Relaxed structures from a DFT study of interstitial H in amorphous In-Ga-Zn oxide (In:Ga:Zn = 2:1:1)

They can include metastable forms and reference structures, such as a clean host or a free molecule. Learned potentials proposed many of the starting structures, and made any amorphous part.

A periodic cell (Ga18HIn36O99Zn18, charge +1), relaxed in r2SCAN:
172
Lattice="12.996 0 0 0 12.996 0 0 0 12.996" pbc="T T T"
In 0.835 6.73 -0.001
O 3.398 1.312 0.068
O 10.394 2.299 0.114
O 2.953 6.337 0.09
Zn 4.259 11.585 0.207
O 10.989 12.555 0.299
In 10.479 6.509 0.415
In 7.304 8.578 0.465
O 8.377 12.645 0.453
O 5.553 12.919 0.82
In 12.07 3.579 0.944
Ga 9.745 0.755 1.192
Zn 8.711 3.808 1.219
In 4.693 6.702 1.222
O 8.968 7.656 1.233
Zn 2.492 4.325 1.311
O 1.068 10.433 1.255
Zn 5.826 3.826 1.466
O 0.622 5.031 1.509
Ga 2.529 9.045 1.497
O 8.181 1.986 1.551
O 10.406 4.737 1.73
O 6.948 10.137 1.83
Zn 7.037 12.012 1.782
O 1.238 0.434 1.852
O 1.127 7.843 1.884
O 3.709 10.612 1.899
In 4.188 1.172 1.998
O 11.527 7.357 2.113
O 4.292 4.951 2.194
O 6.407 7.483 2.3
O 7.326 4.603 2.413
O 2.749 2.841 2.63
O 3.761 8.046 2.583
In 12.742 9.425 2.606
O 10.784 10.17 2.576
In 2.067 11.763 2.74
O 12.132 2.42 2.757
In 5.314 9.453 2.858
O 9.97 0.4 3.026
O 5.492 2.473 2.981
In 9.82 8.336 2.953
In 0.165 6.37 3.183
Ga 7.193 6.189 3.312
In 1.067 1.899 3.416
In 7.452 1.895 3.507
Ga 10.142 4.934 3.541
O 6.841 12.87 3.509
O 3.365 0.214 3.71
Ga 10.793 1.834 3.85
Zn 4.146 3.657 3.758
Zn 10.207 11.534 3.797
O 8.97 6.333 3.922
O 0.892 10.668 3.959
O 9.55 3.254 4.115
Zn 3.762 6.543 4.095
O 11.724 5.302 4.35
O 1.868 6.127 4.389
O 12.872 8.159 4.493
O 5.92 10.098 4.735
O 6.253 6.532 4.905
O 9.656 8.827 4.925
Ga 6.809 11.754 4.963
O 0.837 3.183 5.109
O 0.998 0.585 5.236
O 4.141 4.76 5.282
O 8.646 11.572 5.283
O 3.645 7.989 5.378
O 11.414 11.31 5.404
Ga 2.9 0.427 5.514
O 7.387 2.388 5.52
O 10.905 1.404 5.633
Zn 8.892 7.04 5.813
In 11.566 9.098 5.837
In 0.494 11.57 5.822
In 2.028 4.637 5.882
In 1.61 7.898 5.874
In 5.548 8.409 5.995
O 2.721 11.683 6.113
Ga 11.792 5.538 6.181
Zn 12.776 2.044 6.263
In 9.274 3.119 6.339
O 5.762 12.488 6.316
Zn 10.222 12.675 6.297
In 6.053 5.077 6.415
Zn 8.892 10.019 6.408
O 10.735 6.992 6.564
O 7.622 8.491 6.637
O 3.739 1.588 6.7
In 5.893 1.582 6.714
O 0.459 6.09 6.694
O 8.233 5.063 6.776
O 0.571 9.565 6.786
O 11.174 4.023 6.965
In 4.271 11.417 7.434
O 10.486 9.589 7.63
O 5.528 3.556 7.724
O 4.731 9.363 7.725
O 2.337 4.518 7.906
O 5.885 6.756 7.9
O 2.217 7.598 7.996
O 9.518 12.268 7.996
O 12.797 11.934 8.056
O 12.7 1.919 8.154
O 9.63 2.423 8.265
Zn 10.598 7.76 8.322
O 7.061 1.345 8.43
Ga 7.28 7.939 8.353
In 3.559 3.027 8.578
Ga 11.362 3.139 8.722
Zn 8.661 5.241 8.675
In 1.178 10.349 8.657
In 1.019 6.031 8.751
Ga 3.623 8.368 8.831
O 2.449 12.133 8.85
O 8.862 7.212 9.037
In 10.997 11.184 9.025
In 0.907 0.558 9.162
O 5.148 11.689 9.293
In 8.892 0.762 9.356
Zn 6.712 3.013 9.499
O 12.592 4.518 9.529
Zn 5.345 5.804 9.5
O 12.104 7.228 9.494
Zn 5.83 0.399 9.607
O 7.451 9.266 9.563
O 7.085 4.892 9.926
O 2.764 9.639 9.912
O 4.951 2.036 9.969
O 2.093 2.219 9.981
O 9.979 4.686 9.962
O 4.107 4.565 10.244
O 4.267 7.408 10.341
O 12.865 10.114 10.282
Zn 3.463 11.502 10.42
O 11.145 2.476 10.526
Ga 11.385 5.744 10.543
O 10.292 9.716 10.551
In 6.629 10.774 10.639
O 10.273 12.592 10.574
Ga 8.831 8.422 10.728
O 8.195 2.218 10.948
O 1.424 5.913 10.857
Ga 11.805 8.588 10.855
O 7.234 12.746 10.868
In 0.838 3.612 11.003
O 0.332 12.982 11.125
Ga 9.655 3.3 11.327
Ga 3.155 5.587 11.425
O 10.402 7.281 11.432
Ga 7.49 5.508 11.634
In 4.11 2.708 11.717
O 7.671 7.319 11.672
Ga 4.12 8.77 11.667
O 4.869 10.485 11.67
In 11.584 0.899 11.778
O 8.144 9.944 12.027
In 1.054 10.247 12.098
H 5.7 6.576 12.201
In 9.611 11.39 12.192
O 2.543 11.794 12.164
O 2.546 3.926 12.339
O 12.006 5.318 12.317
O 12.802 8.45 12.38
O 8.88 4.656 12.464
O 5.777 5.624 12.45
In 7.076 1.127 12.585
O 0.183 2.368 12.594
O 2.582 8.886 12.633
In 1.507 0.614 12.779
O 5.883 2.832 12.832
O 5.309 8.203 12.943

A periodic cell (Ga18HIn36O99Zn18, charge +1), relaxed in HSE06:
172
Lattice="12.996 0 0 0 12.996 0 0 0 12.996" pbc="T T T"
In 0.842 6.706 0.017
O 3.362 1.318 0.075
O 10.393 2.3 0.12
O 2.958 6.36 0.059
Zn 4.238 11.559 0.201
O 10.948 12.562 0.274
In 10.502 6.539 0.429
In 7.321 8.572 0.462
O 8.352 12.671 0.459
O 5.514 12.916 0.814
In 12.062 3.591 0.941
Ga 9.735 0.769 1.193
Zn 8.712 3.822 1.236
In 4.69 6.685 1.225
O 8.998 7.694 1.24
Zn 2.481 4.288 1.315
O 1.073 10.415 1.263
Zn 5.834 3.813 1.453
O 0.626 5.038 1.516
Ga 2.537 9.033 1.505
O 8.188 1.996 1.583
O 10.409 4.756 1.729
O 6.909 10.133 1.787
Zn 7 12.009 1.767
O 1.226 0.423 1.855
O 1.137 7.839 1.896
O 3.703 10.592 1.909
In 4.17 1.172 1.991
O 4.28 4.918 2.141
O 11.543 7.355 2.13
O 6.409 7.474 2.294
O 7.312 4.616 2.41
O 2.737 2.819 2.645
O 3.777 8.028 2.582
In 12.771 9.425 2.633
O 10.827 10.16 2.599
In 2.071 11.76 2.727
O 12.139 2.439 2.755
In 5.319 9.436 2.848
O 10.002 0.409 3.015
O 5.482 2.458 2.97
In 9.853 8.342 2.96
In 0.18 6.38 3.197
Ga 7.191 6.191 3.32
In 1.056 1.889 3.419
In 7.422 1.861 3.503
Ga 10.158 4.954 3.541
O 6.843 12.846 3.507
O 3.369 0.193 3.692
Zn 4.149 3.668 3.738
Ga 10.794 1.854 3.843
Zn 10.25 11.549 3.791
O 8.968 6.339 3.92
O 0.913 10.68 3.958
O 9.579 3.284 4.131
Zn 3.755 6.566 4.132
O 11.732 5.332 4.356
O 1.862 6.136 4.413
O 12.892 8.173 4.519
O 5.936 10.08 4.712
O 6.239 6.534 4.908
O 9.687 8.82 4.921
Ga 6.819 11.739 4.962
O 0.857 3.167 5.112
O 1.016 0.574 5.228
O 4.134 4.769 5.27
O 8.655 11.565 5.274
O 3.636 8.023 5.39
O 11.444 11.312 5.409
Ga 2.917 0.422 5.498
O 7.417 2.33 5.507
O 10.921 1.406 5.616
Zn 8.908 7.048 5.809
In 11.581 9.112 5.844
In 0.52 11.564 5.817
In 2.026 4.631 5.877
In 1.612 7.894 5.91
In 5.543 8.423 5.992
O 2.733 11.696 6.133
Ga 11.791 5.547 6.189
Zn 12.777 2.037 6.26
In 9.271 3.14 6.326
O 5.78 12.47 6.321
Zn 10.235 12.679 6.29
In 6.041 5.102 6.431
Zn 8.901 10.008 6.385
O 10.74 6.998 6.575
O 7.617 8.493 6.629
O 3.774 1.577 6.672
In 5.913 1.57 6.708
O 0.459 6.078 6.709
O 8.215 5.053 6.775
O 0.59 9.58 6.808
O 11.163 4.038 6.968
In 4.279 11.419 7.435
O 10.492 9.599 7.616
O 5.528 3.55 7.699
O 4.724 9.371 7.712
O 2.327 4.485 7.889
O 5.894 6.763 7.901
O 2.244 7.538 7.989
O 9.521 12.297 7.992
O 12.76 11.941 8.087
O 12.697 1.925 8.155
O 9.621 2.445 8.243
Zn 10.608 7.774 8.331
Ga 7.283 7.95 8.345
O 7.057 1.343 8.432
In 3.573 3.036 8.574
Ga 11.356 3.142 8.718
Zn 8.662 5.253 8.677
In 1.14 10.395 8.681
In 1.027 5.998 8.752
Ga 3.605 8.386 8.817
O 2.412 12.161 8.861
O 8.861 7.227 9.032
In 10.962 11.189 9.02
In 0.893 0.579 9.173
In 8.904 0.792 9.334
O 5.122 11.698 9.297
Zn 6.693 3.019 9.498
O 12.582 4.502 9.549
Zn 5.35 5.839 9.526
O 12.104 7.22 9.509
Zn 5.84 0.398 9.611
O 7.435 9.264 9.569
O 7.085 4.901 9.925
O 2.727 9.65 9.866
O 4.94 2.036 9.965
O 2.098 2.237 9.968
O 9.975 4.7 9.979
O 4.112 4.573 10.236
O 4.279 7.446 10.317
O 12.879 10.117 10.333
Zn 3.433 11.488 10.414
O 11.089 2.451 10.508
O 10.301 9.697 10.514
Ga 11.388 5.745 10.56
In 6.606 10.765 10.632
O 10.243 12.593 10.565
Ga 8.837 8.428 10.723
O 1.426 5.861 10.847
O 8.18 2.2 10.938
Ga 11.815 8.585 10.863
O 7.205 12.724 10.889
In 0.854 3.604 10.999
O 0.316 0.049 11.13
Ga 9.628 3.299 11.317
Ga 3.151 5.554 11.431
O 10.411 7.29 11.45
Ga 7.499 5.513 11.63
In 4.098 2.679 11.712
O 7.697 7.32 11.681
Ga 4.146 8.74 11.681
O 4.86 10.462 11.66
In 11.557 0.91 11.775
O 8.151 9.95 12.015
In 1.068 10.213 12.117
H 5.726 6.58 12.242
In 9.561 11.43 12.176
O 2.515 11.791 12.163
O 2.564 3.915 12.343
O 12.001 5.335 12.338
O 12.832 8.411 12.375
O 8.857 4.628 12.461
O 5.796 5.62 12.45
In 7.058 1.114 12.573
O 0.171 2.396 12.589
O 2.617 8.902 12.645
In 1.482 0.613 12.788
O 5.862 2.791 12.829
O 5.338 8.16 12.936

A periodic cell (Ga18HIn36O99Zn18, charge -1), relaxed in r2SCAN:
172
Lattice="12.996 0 0 0 12.996 0 0 0 12.996" pbc="T T T"
In 0.89 6.727 0.005
O 10.391 2.267 0.09
O 6.163 5.305 0.092
O 5.324 8.348 0.079
O 3.03 6.008 0.234
Zn 4.202 11.799 0.156
O 10.986 12.498 0.295
In 10.544 6.465 0.399
O 8.387 12.634 0.43
In 7.354 8.59 0.489
O 4.287 3.324 0.71
O 5.57 0.038 0.864
In 12.104 3.53 0.96
In 4.859 6.641 1.115
O 9.114 7.76 1.099
Ga 9.739 0.738 1.195
Zn 8.739 3.804 1.19
Zn 2.481 4.192 1.151
O 1.108 10.387 1.215
O 8.199 1.979 1.539
O 0.622 4.999 1.487
Ga 2.574 9.057 1.466
Zn 5.881 3.97 1.551
O 10.444 4.694 1.74
O 7.037 10.22 1.811
O 3.736 10.678 1.828
Zn 7.009 12.1 1.823
O 1.249 0.445 1.875
In 4.126 1.439 1.892
O 1.177 7.805 1.882
O 11.564 7.314 2.121
O 6.574 7.562 2.352
O 3.83 8.084 2.458
O 7.479 4.418 2.631
In 12.775 9.386 2.577
O 10.816 10.111 2.592
In 5.379 9.476 2.747
In 2.14 11.787 2.735
O 12.173 2.42 2.804
O 2.693 3.056 2.773
O 4.912 5.454 2.883
In 9.81 8.271 2.942
O 10.058 0.367 3.001
O 5.473 2.519 3.086
In 0.186 6.316 3.179
Ga 7.01 6.083 3.357
In 1.111 1.924 3.48
In 7.452 2.059 3.514
Ga 10.11 4.921 3.544
O 6.948 12.968 3.539
O 3.302 0.386 3.668
Zn 4.212 3.791 3.83
Zn 10.222 11.496 3.777
Ga 10.822 1.806 3.869
O 8.947 6.329 3.853
Zn 3.724 6.644 3.92
O 0.934 10.663 3.906
O 9.591 3.222 4.166
O 11.719 5.28 4.348
O 1.898 6.112 4.411
O 12.895 8.134 4.476
O 5.93 10.15 4.659
O 9.625 8.831 4.907
Ga 6.85 11.794 4.933
O 6.519 6.579 5.115
O 0.861 3.199 5.201
O 0.994 0.591 5.288
O 3.683 7.975 5.31
O 8.685 11.572 5.269
O 11.442 11.269 5.384
Ga 2.914 0.462 5.497
O 4.173 4.63 5.53
O 10.952 1.358 5.643
O 7.406 2.389 5.572
Zn 8.767 7.068 5.727
In 11.55 9.059 5.795
In 0.524 11.544 5.77
In 1.644 7.875 5.85
In 5.577 8.461 5.92
In 2.075 4.649 5.957
O 2.77 11.683 5.998
Ga 11.794 5.544 6.174
Zn 12.766 2.055 6.296
O 5.807 12.499 6.309
Zn 10.254 12.647 6.287
In 9.256 3.126 6.384
Zn 8.912 10.048 6.438
In 6.03 5.091 6.544
O 10.662 6.959 6.51
In 5.897 1.597 6.733
O 0.458 6.106 6.724
O 7.606 8.582 6.678
O 0.587 9.541 6.727
O 3.75 1.538 6.765
O 8.198 4.976 6.913
O 11.174 4.025 6.966
In 4.277 11.451 7.386
O 10.518 9.548 7.622
O 4.73 9.399 7.654
O 5.549 3.526 7.845
O 2.359 4.566 8.007
O 5.885 6.744 7.996
O 2.271 7.636 7.967
O 12.786 11.885 8.013
O 9.512 12.185 7.97
O 12.71 1.95 8.194
O 9.699 2.309 8.25
Zn 10.557 7.699 8.277
Ga 7.243 7.964 8.361
O 7.025 1.341 8.477
In 3.58 3.045 8.617
In 1.164 10.259 8.61
Ga 11.334 3.177 8.704
O 2.447 12.041 8.739
Zn 8.586 5.253 8.794
In 1.061 6.104 8.803
Ga 3.68 8.41 8.822
O 8.829 7.217 9.049
In 11.006 11.131 9.025
In 0.91 0.466 9.053
In 8.855 0.691 9.316
O 5.123 11.704 9.278
O 12.083 7.222 9.45
O 12.687 4.574 9.532
O 7.466 9.303 9.547
Zn 6.694 3.023 9.58
Zn 5.772 0.418 9.655
Zn 5.394 5.913 9.71
O 2.102 2.077 9.87
O 10.068 4.615 9.867
O 2.716 9.611 9.907
O 4.92 2.057 10.066
O 7.076 4.891 10.11
O 12.832 10.043 10.223
O 4.502 7.615 10.295
O 4.158 4.607 10.388
Zn 3.421 11.462 10.369
Ga 11.426 5.728 10.527
O 11.348 2.555 10.573
O 10.268 9.695 10.575
In 6.593 10.764 10.636
O 10.258 12.557 10.553
Ga 8.799 8.403 10.727
In 0.58 3.2 10.85
Ga 11.764 8.542 10.838
O 7.255 12.719 10.817
O 8.342 2.187 10.885
O 1.529 6.392 10.881
O 0.275 0.008 11.014
Ga 9.728 3.311 11.327
O 10.387 7.223 11.386
Ga 2.96 5.436 11.453
O 7.604 7.346 11.673
Ga 4.202 8.788 11.715
O 4.827 10.561 11.684
In 11.524 0.837 11.764
In 3.939 2.631 11.782
Ga 7.447 5.545 11.842
O 8.111 9.951 12.006
In 1.082 10.053 12.031
O 2.158 3.827 12.067
O 2.42 11.647 12.069
In 9.607 11.342 12.191
O 12.031 5.293 12.294
H 6.12 2.493 12.37
O 8.993 4.68 12.446
O 12.737 8.419 12.392
In 7.115 1.065 12.536
O 2.603 8.682 12.62
O 0.123 2.173 12.682
In 1.384 0.41 12.786
O 3.355 0.953 12.908

A periodic cell (Ga18HIn36O99Zn18, charge -1), relaxed in HSE06:
172
Lattice="12.996 0 0 0 12.996 0 0 0 12.996" pbc="T T T"
In 0.886 6.713 0.011
O 10.38 2.269 0.082
O 6.146 5.315 0.085
O 5.345 8.333 0.065
Zn 4.177 11.79 0.144
O 3.027 6.008 0.223
O 10.949 12.504 0.274
In 10.545 6.481 0.409
O 8.369 12.668 0.428
In 7.366 8.592 0.494
O 4.286 3.298 0.681
O 5.547 0.047 0.839
In 12.097 3.544 0.963
In 4.856 6.645 1.11
O 9.126 7.778 1.126
Ga 9.733 0.751 1.204
Zn 8.738 3.811 1.214
Zn 2.488 4.192 1.151
O 1.113 10.373 1.216
Zn 5.865 3.982 1.543
O 0.618 5.01 1.489
Ga 2.579 9.057 1.455
O 8.242 1.988 1.612
O 10.444 4.708 1.747
O 7.004 10.225 1.78
O 3.73 10.681 1.823
Zn 6.98 12.108 1.806
O 1.204 0.419 1.884
In 4.128 1.444 1.88
O 1.185 7.803 1.882
O 11.578 7.305 2.127
O 6.564 7.558 2.35
O 3.839 8.097 2.441
O 7.462 4.444 2.631
In 12.812 9.386 2.598
O 10.867 10.1 2.612
In 5.378 9.477 2.737
In 2.147 11.79 2.722
O 12.175 2.442 2.806
O 2.685 3.027 2.754
O 4.846 5.446 2.849
In 9.86 8.274 2.948
O 10.101 0.365 2.996
O 5.471 2.52 3.07
In 0.198 6.322 3.184
Ga 7.037 6.102 3.36
In 1.102 1.916 3.47
In 7.423 2.031 3.524
O 6.94 12.948 3.538
O 3.309 0.374 3.644
Ga 10.129 4.931 3.553
Zn 4.2 3.792 3.817
Zn 10.277 11.507 3.774
Ga 10.824 1.82 3.869
O 8.961 6.338 3.864
Zn 3.708 6.657 3.906
O 0.971 10.663 3.902
O 9.617 3.247 4.199
O 11.731 5.306 4.357
O 1.89 6.109 4.427
O 12.916 8.145 4.496
O 5.946 10.131 4.642
O 9.666 8.834 4.902
Ga 6.863 11.779 4.933
O 6.493 6.567 5.106
O 0.892 3.174 5.199
O 1.018 0.572 5.271
O 3.68 7.986 5.299
O 8.698 11.566 5.262
O 11.481 11.264 5.393
Ga 2.935 0.456 5.478
O 4.17 4.611 5.533
O 10.985 1.347 5.628
O 7.423 2.344 5.569
Zn 8.798 7.097 5.722
In 11.577 9.071 5.806
In 0.561 11.532 5.756
In 1.657 7.86 5.875
In 5.575 8.456 5.903
In 2.076 4.638 5.955
O 2.791 11.689 6.01
Ga 11.798 5.551 6.184
Zn 12.785 2.032 6.289
O 5.825 12.481 6.312
Zn 10.276 12.645 6.287
In 9.247 3.146 6.387
Zn 8.926 10.039 6.419
O 10.673 6.966 6.522
In 6.012 5.095 6.553
O 3.781 1.523 6.739
In 5.908 1.585 6.734
O 0.46 6.096 6.738
O 7.608 8.573 6.666
O 0.62 9.55 6.745
O 8.166 4.946 6.935
O 11.16 4.044 6.978
In 4.292 11.444 7.381
O 4.732 9.395 7.63
O 10.532 9.556 7.613
O 5.54 3.516 7.846
O 2.316 7.555 7.949
O 2.333 4.521 7.995
O 5.893 6.741 7.993
O 12.758 11.893 8.046
O 9.519 12.2 7.971
O 12.724 1.959 8.194
O 9.709 2.307 8.228
Zn 10.564 7.712 8.286
Ga 7.241 7.969 8.351
O 7.017 1.337 8.48
In 3.59 3.056 8.634
In 1.132 10.306 8.626
Ga 11.338 3.175 8.698
O 2.419 12.067 8.742
Zn 8.578 5.265 8.81
In 1.071 6.074 8.807
Ga 3.672 8.411 8.798
O 8.826 7.232 9.047
In 10.983 11.135 9.028
In 0.899 0.479 9.069
In 8.859 0.707 9.294
O 5.104 11.709 9.273
O 12.077 7.216 9.465
Zn 6.685 3.026 9.596
O 12.687 4.566 9.555
O 7.439 9.291 9.558
Zn 5.771 0.417 9.652
Zn 5.382 5.923 9.713
O 2.694 9.612 9.846
O 2.108 2.087 9.881
O 10.065 4.622 9.88
O 4.923 2.059 10.106
O 7.064 4.904 10.122
O 4.505 7.64 10.276
O 12.837 10.044 10.255
O 4.131 4.616 10.366
Zn 3.395 11.444 10.356
Ga 11.426 5.727 10.541
O 10.239 12.566 10.548
O 11.335 2.554 10.567
O 10.267 9.686 10.553
In 6.575 10.759 10.629
Ga 8.797 8.407 10.726
Ga 11.765 8.541 10.846
O 7.239 12.703 10.822
O 8.341 2.183 10.855
In 0.569 3.182 10.855
O 1.519 6.375 10.882
O 0.258 0.061 11.025
Ga 9.714 3.312 11.324
O 10.39 7.23 11.403
Ga 2.945 5.421 11.454
O 7.633 7.345 11.698
Ga 4.219 8.778 11.714
O 4.813 10.554 11.666
In 11.498 0.849 11.764
In 3.878 2.599 11.78
Ga 7.443 5.547 11.853
In 1.081 10.034 12.044
O 8.111 9.961 12
O 2.142 3.821 12.065
O 2.384 11.646 12.059
In 9.563 11.38 12.173
O 12.012 5.301 12.312
H 6.195 2.53 12.44
O 12.751 8.398 12.39
In 7.099 1.057 12.511
O 8.971 4.661 12.452
O 2.619 8.692 12.61
O 0.103 2.186 12.691
In 1.347 0.403 12.805
O 3.308 0.944 12.927

A periodic cell (Ga18HIn36O99Zn18, charge -1), relaxed in r2SCAN:
172
Lattice="12.996 0 0 0 12.996 0 0 0 12.996" pbc="T T T"
O 6.015 5.318 0.021
O 3.219 1.047 0.078
O 10.331 2.303 0.092
O 5.295 8.406 0.109
O 2.97 6.11 0.211
Zn 4.16 11.673 0.202
O 10.844 12.528 0.207
O 5.259 2.658 0.331
O 8.235 12.64 0.328
In 10.477 6.451 0.39
In 7.34 8.569 0.477
In 12.07 3.544 0.986
O 5.437 12.844 1.046
Ga 9.59 0.741 1.088
In 4.82 6.68 1.106
Zn 8.684 3.795 1.188
O 8.987 7.604 1.21
O 1.098 10.422 1.218
Zn 2.46 4.45 1.332
O 8.04 1.988 1.493
O 0.562 5.061 1.501
Ga 2.554 9.046 1.482
Zn 5.829 4.016 1.562
O 10.399 4.69 1.733
Zn 7.057 12.003 1.811
In 4.205 1.361 1.948
O 1.136 7.841 1.871
O 7.086 10.122 1.896
O 3.705 10.625 1.893
O 1.049 0.333 1.956
O 11.527 7.326 2.086
O 6.467 7.47 2.357
O 2.734 2.958 2.546
O 4.327 5.207 2.52
O 3.8 8.06 2.489
O 7.412 4.486 2.62
In 12.774 9.44 2.582
O 10.815 10.146 2.555
O 12.188 2.461 2.817
In 5.36 9.439 2.779
In 2.137 11.778 2.772
O 9.972 0.408 2.919
In 9.828 8.319 2.923
O 5.452 2.531 3.161
In 0.152 6.373 3.176
In 1.144 1.883 3.433
Ga 7.203 6.154 3.371
In 7.427 2.009 3.54
Ga 10.15 4.912 3.541
O 6.926 12.933 3.511
O 3.213 0.438 3.705
Zn 10.19 11.531 3.721
Ga 10.806 1.8 3.798
Zn 4.111 3.71 3.842
O 9.016 6.332 3.916
Zn 3.721 6.564 3.916
O 0.986 10.616 3.953
O 9.567 3.224 4.112
O 11.74 5.279 4.355
O 1.854 6.136 4.399
O 12.88 8.158 4.463
O 5.925 10.129 4.676
O 9.653 8.832 4.894
Ga 6.842 11.776 4.923
O 6.398 6.533 5.017
O 0.959 3.16 5.141
O 8.686 11.556 5.211
O 0.979 0.587 5.319
O 3.691 7.932 5.305
O 11.463 11.285 5.32
O 4.143 4.699 5.446
Ga 2.89 0.486 5.562
O 10.958 1.389 5.582
O 7.458 2.312 5.611
Zn 8.862 7.058 5.783
In 1.656 7.903 5.84
In 11.568 9.092 5.788
In 0.537 11.553 5.788
In 2.053 4.682 5.936
In 5.561 8.449 5.945
O 2.79 11.704 6.065
Ga 11.822 5.568 6.178
Zn 10.285 12.661 6.197
Zn 12.796 2.054 6.258
In 9.303 3.151 6.329
O 5.839 12.49 6.318
Zn 8.912 10.046 6.399
In 6.038 5.072 6.487
O 10.722 6.992 6.527
O 7.632 8.523 6.627
O 0.476 6.137 6.728
O 0.596 9.549 6.745
O 3.776 1.539 6.809
In 5.952 1.554 6.84
O 11.227 4.033 6.946
O 8.237 5.026 6.852
In 4.313 11.533 7.462
O 10.52 9.568 7.592
O 4.755 9.459 7.675
O 5.596 3.525 7.803
O 5.874 6.742 7.931
O 9.561 12.206 7.866
O 2.332 4.557 7.97
O 2.3 7.641 7.97
O 12.841 11.924 7.993
O 12.729 1.963 8.166
O 9.715 2.396 8.219
Zn 10.577 7.74 8.29
Ga 7.29 7.884 8.311
O 6.981 1.24 8.631
In 3.588 3.092 8.611
In 1.197 10.322 8.612
Ga 11.384 3.206 8.71
Zn 8.59 5.213 8.772
In 1.079 6.117 8.802
Ga 3.689 8.45 8.815
O 2.47 12.128 8.802
O 8.865 7.175 9.031
In 11.045 11.165 8.957
In 0.911 0.53 9.122
In 8.964 0.727 9.197
O 5.174 11.836 9.363
O 12.691 4.597 9.536
O 12.081 7.252 9.473
O 7.479 9.225 9.487
Zn 6.733 3 9.625
Zn 5.37 5.927 9.659
O 10.062 4.638 9.881
O 2.74 9.664 9.896
O 2.084 2.172 9.983
Zn 5.809 0.495 10.075
O 4.873 2.167 10.053
O 7.049 4.905 10.075
O 12.848 10.075 10.211
O 4.087 4.681 10.314
O 4.517 7.649 10.283
Zn 3.434 11.525 10.41
O 10.464 12.643 10.411
Ga 11.408 5.76 10.521
O 10.25 9.726 10.509
In 6.523 10.617 10.541
O 7.92 12.184 10.499
O 11.365 2.601 10.585
Ga 8.788 8.386 10.731
O 8.32 2.193 10.831
Ga 11.749 8.599 10.831
O 1.478 6.325 10.892
In 0.588 3.329 10.969
O 0.311 0.003 11.084
H 7.572 12.809 11.171
Ga 9.693 3.308 11.325
O 10.368 7.271 11.407
Ga 2.969 5.459 11.476
O 7.576 7.322 11.668
Ga 4.172 8.781 11.717
O 4.821 10.541 11.672
In 11.538 0.877 11.762
In 3.808 2.538 11.764
Ga 7.369 5.529 11.83
O 8.099 9.875 11.991
In 1.064 10.116 12.037
In 9.52 11.409 11.98
O 2.453 11.68 12.121
O 2.253 3.857 12.244
O 12.011 5.312 12.285
O 8.924 4.685 12.447
O 12.717 8.478 12.384
O 2.575 8.725 12.618
In 6.679 1.167 12.729
O 0.105 2.216 12.72
In 1.316 0.392 12.893
In 0.828 6.774 12.981
